Relaxed surfaces of Lu4C3 (I-43d)

Miller indices refer to the conventional cell with roughly a = 7.6 Å. A slab's termination, or an adsorbate's site, needn't be the most stable one. Unless it was free, the lattice is the bulk crystal's, which may come from another functional.

A (100) slab (18 C and 24 Lu atoms), relaxed in r2SCAN:
42
Lattice="7.5949 0 0 0 7.5949 0 0 0 26.6323" pbc="T T F"
Lu 0.597 0.199 7.953
Lu 6.829 3.602 7.953
C 7.506 5.7 8.735
Lu 2.144 5.272 9.175
Lu 5.271 6.119 9.176
C 4.825 3.861 9.446
C 2.602 7.532 9.443
C 7.506 1.897 9.472
Lu 5.236 1.625 9.91
Lu 2.18 2.175 9.909
C 7.502 1.898 10.981
Lu 7.188 4.161 11.064
Lu 0.227 7.23 11.066
C 1.852 4.771 11.406
C 5.565 6.618 11.407
Lu 4.124 4.164 11.717
Lu 3.293 7.23 11.717
C 3.709 1.899 12.103
Lu 5.941 1.568 12.921
Lu 1.475 2.231 12.921
C 1.012 0 13.316
C 6.412 3.797 13.316
Lu 1.475 5.364 13.711
Lu 5.941 6.027 13.712
C 3.709 5.696 14.529
Lu 3.293 0.365 14.915
Lu 4.124 3.431 14.915
C 5.565 0.977 15.226
C 1.852 2.824 15.227
Lu 0.227 0.365 15.567
Lu 7.188 3.434 15.568
C 7.502 5.697 15.651
Lu 2.18 5.42 16.723
Lu 5.236 5.97 16.723
C 2.602 0.063 17.19
C 4.825 3.734 17.186
C 7.506 5.698 17.16
Lu 5.271 1.475 17.456
Lu 2.144 2.323 17.457
C 7.506 1.895 17.897
Lu 6.829 3.993 18.68
Lu 0.597 7.395 18.679

A (100) slab (18 C and 24 Lu atoms), relaxed in r2SCAN with the first 17 atoms held:
42
Lattice="7.5949 0 0 0 7.5949 0 0 0 26.0319" pbc="T T F"
C 0 1.899 10.817
Lu 7.246 4.146 11.417
Lu 0.349 7.246 11.417
C 1.899 4.747 11.766
C 5.696 6.646 11.766
Lu 4.146 4.146 12.115
Lu 3.449 7.246 12.115
C 3.797 1.899 12.716
Lu 6.045 1.55 13.316
Lu 1.55 2.248 13.316
C 0.949 0 13.665
C 6.646 3.797 13.665
Lu 1.55 5.347 14.014
Lu 6.045 6.045 14.014
C 3.797 5.696 14.614
Lu 3.449 0.349 15.215
Lu 4.146 3.449 15.215
Lu 3.533 0.429 7.646
Lu 4.062 3.368 7.646
C 5.627 1.493 7.925
C 1.968 2.305 7.925
Lu 0.113 0.352 8.214
Lu 7.482 3.445 8.214
C 0 5.696 9.053
Lu 2.26 5.402 9.553
Lu 5.335 5.99 9.553
C 4.479 3.848 9.822
C 3.116 7.545 9.822
Lu 5.331 1.626 10.221
Lu 2.264 2.171 10.221
C 5.66 1.152 15.508
C 1.935 2.645 15.508
Lu 0.22 0.389 15.98
Lu 7.375 3.409 15.98
C 0 5.696 16.278
Lu 2.257 5.518 17.228
Lu 5.338 5.874 17.228
C 4.194 3.826 17.476
C 3.401 7.566 17.476
Lu 5.323 1.736 17.795
C 0 1.899 17.788
Lu 2.272 2.061 17.795

A (310) slab (30 C and 40 Lu atoms), relaxed in r2SCAN with the first 22 atoms held:
70
Lattice="7.5949 0 0 -3.7974 12.0086 0 0 0 26.8688" pbc="T T F"
Lu 3.449 5.784 11.382
Lu 1.55 11.788 11.382
C 5.696 2.102 11.523
C 3.797 11.108 11.523
Lu 0.349 6.446 11.602
Lu -1.55 11.567 12.044
C 2.848 7.806 12.423
Lu 6.045 4.044 12.803
Lu 0.349 9.166 13.245
C 1.899 1.501 13.324
C 3.797 4.503 13.324
Lu 1.55 3.823 13.465
Lu 3.449 9.828 13.465
C 0.949 11.408 13.624
Lu 7.246 0.98 13.783
Lu 5.347 6.984 13.783
C 0 6.305 13.925
C -1.899 9.307 13.925
Lu 4.146 1.642 14.004
Lu 2.248 6.764 14.445
C -0.949 3.002 14.825
Lu -1.55 11.249 15.205
Lu 2.166 1.849 8.076
Lu 4.106 7.232 8.327
Lu 5.541 1.449 8.551
C 0.043 2.57 8.633
Lu -0.277 7.656 8.738
C -2.368 9.222 8.763
C 3.696 3.44 8.905
Lu 1.624 4.641 8.995
Lu -0.388 10.713 9.029
C 1.84 11.281 9.048
Lu -3.47 11.234 9.195
C 1.994 6.95 9.262
Lu 5.873 4.211 9.528
C 2.477 0.59 9.945
C -1.785 6.528 10.019
Lu 2.202 8.968 10.39
Lu 0.368 2.024 10.857
C -0.012 9.224 10.918
Lu -2.256 8.618 11.022
Lu 3.425 2.595 11.054
C 1.254 4.257 11.247
C 5.729 5.83 11.291
Lu 4.144 4.394 15.681
C 3.845 11.85 15.735
C 1.888 8.65 15.847
Lu -0.386 4.978 15.872
Lu 1.668 11.015 15.895
C 4.991 6.546 16.011
Lu 1.519 2.131 16.16
Lu -0.386 8.22 16.239
C 3.773 1.49 16.287
Lu 4.162 8.734 16.441
C 1.881 4.464 16.728
Lu 5.955 1.856 16.855
C -1.343 10.237 17.339
C 5.67 3.89 17.927
Lu 2.017 6.479 17.926
Lu -3.436 11.643 18.071
Lu 3.453 0.128 18.197
C 1.876 11.521 18.194
Lu 5.349 6.173 18.289
C 1.432 1.727 18.433
C -0.152 7.328 18.372
Lu 3.355 3.303 18.46
C 3.848 8.247 18.655
Lu 1.769 9.342 18.664
Lu 0.25 3.657 18.826
Lu -1.642 8.96 19.202

A (110) slab (24 C and 32 Lu atoms), relaxed in r2SCAN with the first 16 atoms held:
56
Lattice="6.5774 0 0 -2.1925 12.4024 0 0 0 25.9808" pbc="T T F"
C -0.548 3.101 11.648
C 1.644 9.302 11.648
C 3.837 0.388 12.319
C -0.548 6.589 12.319
Lu 1.991 1.835 12.497
Lu 4.183 8.036 12.497
Lu 0.604 4.651 12.99
Lu 3.893 4.651 12.99
Lu -0.492 10.852 12.99
Lu 2.797 10.852 12.99
Lu 5.28 1.835 13.484
Lu 0.895 8.036 13.484
C 0.548 0.388 13.662
C 2.741 6.589 13.662
C 2.741 3.101 14.333
C -1.644 9.302 14.333
Lu 3.701 1.154 7.658
Lu -0.684 7.356 7.658
Lu 2.886 5.907 8.29
Lu -1.499 12.108 8.29
C 5.109 0.068 9.014
C 0.724 6.269 9.014
C 2.07 1.323 9.276
C 4.262 7.524 9.276
Lu 0.971 3.366 9.704
Lu 3.163 9.567 9.704
Lu 4.11 2.59 10.338
C 3.219 4.731 10.33
Lu 5.391 5.674 10.298
Lu -0.275 8.791 10.338
C -1.166 10.932 10.33
Lu 1.006 11.876 10.298
Lu 6.318 0.346 10.992
Lu 1.933 6.547 10.992
C 2.392 4.02 11.326
C 4.584 10.221 11.326
C 5.68 4.02 14.655
C 1.295 10.221 14.655
Lu 3.029 0.346 14.989
Lu 5.222 6.547 14.989
Lu 0.821 2.59 15.643
Lu 3.014 8.791 15.643
C -0.069 4.731 15.651
Lu 2.102 5.674 15.683
C 2.123 10.932 15.651
Lu 4.295 11.876 15.683
Lu 4.26 3.366 16.276
Lu -0.125 9.567 16.276
C 5.359 1.323 16.705
C 0.974 7.524 16.705
C 1.821 0.068 16.967
C 4.013 6.269 16.967
Lu -0.403 5.907 17.691
Lu 1.79 12.108 17.691
Lu 0.412 1.154 18.323
Lu 2.605 7.356 18.323

A (211) slab (24 C and 32 Lu atoms), relaxed in r2SCAN with the first 22 atoms held:
56
Lattice="6.5774 0 0 0 10.7408 0 0 0 26.9468" pbc="T T F"
C 0.548 0.671 11.393
C 3.837 4.699 11.393
C 6.029 7.384 12.168
C 2.741 8.727 12.168
Lu 1.991 5.864 12.271
Lu 5.28 10.247 12.271
C 3.837 1.343 12.556
C 0.548 4.028 12.556
Lu 1.991 0 13.126
Lu 5.28 5.37 13.126
Lu 6.376 2.192 13.821
Lu 3.087 3.179 13.821
Lu 0.604 8.056 14.106
Lu 3.893 8.056 14.106
C 2.741 6.042 14.494
C 6.029 10.07 14.494
C 1.644 2.014 15.269
C 4.933 3.357 15.269
Lu 4.183 0.493 15.372
Lu 0.895 4.877 15.372
C 6.029 6.713 15.656
C 2.741 9.398 15.656
Lu 2.273 1.796 7.711
Lu 5.562 3.574 7.711
Lu 6.243 7.664 8.015
Lu 2.954 8.447 8.015
C 5.026 5.782 8.379
C 1.737 10.329 8.379
C 4.132 2.126 8.958
C 0.843 3.244 8.958
Lu 6.294 0.438 9.118
Lu 3.005 4.933 9.118
C 1.62 6.919 9.309
C 4.908 9.192 9.309
Lu 3.19 0.024 10.101
Lu 6.479 5.346 10.101
Lu 4.189 7.494 10.767
Lu 0.9 8.618 10.767
Lu 1.748 2.658 11.053
Lu 5.036 2.713 11.053
Lu 0.883 0.04 16.239
Lu 4.171 5.33 16.239
Lu 2.03 7.496 16.929
Lu 5.318 8.615 16.929
Lu 6.085 2.639 17.406
Lu 2.796 2.732 17.406
C 4.95 0.452 17.558
C 1.661 4.919 17.558
C 4.003 7.218 18.155
C 0.715 8.893 18.155
C 1.456 1.152 18.369
C 4.744 4.219 18.369
Lu 6.208 5.966 18.395
Lu 2.919 10.145 18.395
Lu 3.138 5.448 19.246
Lu 6.427 10.663 19.246
